Relaxed structures: Cu7In3 with Pt on 7 of 28 Cu sites

The cell and atoms relaxed within their starting symmetry. The learned potential PET-MAD chose the sites of any additives.

The crystal (Cu21In12Pt7), relaxed in r2SCAN:
40
Lattice="6.84 0.0282 -0.0266 0.0737 9.2281 -0.026 1.2505 2.9182 9.5483" pbc="T T T"
In 1.514 4.46 0.544
Pt 2.216 1.538 0.596
Cu 6.487 2.373 0.768
In 2.379 8.03 0.989
Cu 4.095 3.123 1.209
Cu 3.786 5.839 1.206
Cu 4.766 0.551 1.478
In 6.081 7.384 1.723
Pt 6.056 4.622 2.087
Cu 0.589 9.801 2.357
Cu 1.335 3.004 2.773
Pt 1.527 6.032 2.828
Cu 5.633 2.309 3.168
In 3.061 1.126 3.444
Cu 3.632 7.417 3.352
In 3.755 4.532 3.542
Pt 5.525 9.101 4.002
Cu 5.84 6.372 4.136
In 1.17 8.023 4.663
In 7.018 4.172 4.84
Cu 0.706 10.687 4.751
Cu 2.348 5.84 5.421
Pt 2.653 3.072 5.501
In 4.396 7.668 5.979
Cu 4.557 4.796 6.149
In 5.12 11.062 6.062
Cu 2.553 9.81 6.324
Pt 6.714 6.202 6.688
Cu 6.855 9.15 6.721
Cu 7.59 2.351 7.128
Cu 2.085 7.581 7.381
In 2.082 4.784 7.776
Cu 3.366 11.576 8.006
Cu 4.323 6.341 8.265
Cu 4.026 9.006 8.303
In 5.786 4.155 8.491
Cu 1.645 9.745 8.693
In 6.617 7.736 8.937
Pt 5.935 10.645 8.886
Cu 8.163 12.162 9.492
